Relaxed point defects in Zr5Al3C (P63/mcm)

Each is one defect in a periodic cell, named by the atoms that it adds and removes. Nearby atoms may have rearranged, and its site needn't be the most stable one. Unless it was free, the lattice is the bulk crystal's, which may come from another functional.

One interstitial H atom (Al24C8HZr40), relaxed in PBEsol with the lattice free:
73
Lattice="-8.2669 0.0002 5.5327 -16.5324 0.0001 0.0032 0.0001 -14.3181 -0.0006" pbc="T T T"
C -8.269 -14.312 0.006
Zr -8.268 -9.516 0.014
C -12.403 -7.157 0.004
C -4.133 -7.157 0.01
Zr -16.531 -4.782 0.016
C -16.533 -0.011 0.008
Zr -4.114 -11.948 0.099
Zr -12.382 -2.391 0.06
Al -10.753 -10.063 1.283
Al -11.574 -14.294 1.387
Zr -17.452 -12.723 1.391
Zr -9.201 -12.715 1.392
Al -14.868 -11.466 1.353
Al -6.631 -11.449 1.404
Al -2.451 -10.015 1.434
Zr -13.331 -8.77 1.377
Zr -5.049 -8.758 1.388
Al -15.703 -7.17 1.392
Zr -10.553 -7.17 1.386
Al -7.436 -7.152 1.406
Zr -2.286 -7.158 1.392
Zr -13.322 -5.571 1.394
Zr -5.064 -5.554 1.391
Al -10.732 -4.316 1.416
Al -2.502 -4.291 1.356
Al -14.882 -2.865 1.4
Al -6.619 -2.863 1.374
Zr -17.454 -1.609 1.393
Zr -9.194 -1.604 1.387
Zr -14.681 -0.001 1.391
Zr -6.426 -0.004 1.389
Al -3.294 -0.043 1.394
Zr -16.562 -4.775 2.747
Zr -20.666 -11.962 2.777
Zr -12.408 -11.916 2.771
H -12.404 -9.913 2.775
Zr -16.467 -9.555 2.793
Zr -8.332 -9.551 2.753
C -20.668 -7.152 2.775
C -12.402 -7.182 2.774
Zr -8.24 -4.771 2.8
Zr -12.398 -2.376 2.78
Zr -4.14 -2.415 2.765
C -16.527 -0.002 2.774
C -8.277 -0.006 2.771
Al -18.168 -11.446 4.144
Al -22.35 -10.016 4.116
Al -17.368 -7.16 4.14
Al -14.071 -4.316 4.132
Al -13.23 -14.29 4.16
Zr -15.602 -12.713 4.153
Zr -7.352 -12.724 4.152
Al -9.939 -11.471 4.18
Zr -19.755 -8.758 4.16
Zr -11.473 -8.77 4.17
Zr -22.517 -7.157 4.155
Zr -14.25 -7.171 4.161
Al -9.1 -7.162 4.154
Zr -19.74 -5.553 4.157
Zr -11.481 -5.571 4.154
Al -22.302 -4.29 4.192
Al -18.191 -2.86 4.161
Al -9.914 -2.869 4.156
Zr -15.612 -1.602 4.158
Zr -7.347 -1.61 4.153
Al -21.508 -0.046 4.152
Zr -18.378 -0.003 4.156
Zr -10.121 -0.003 4.156
Al -14.052 -10.062 4.269
Zr -20.686 -11.952 5.448
Zr -8.273 -9.551 5.53
Zr -16.54 -4.778 5.532
Zr -12.42 -2.388 5.486
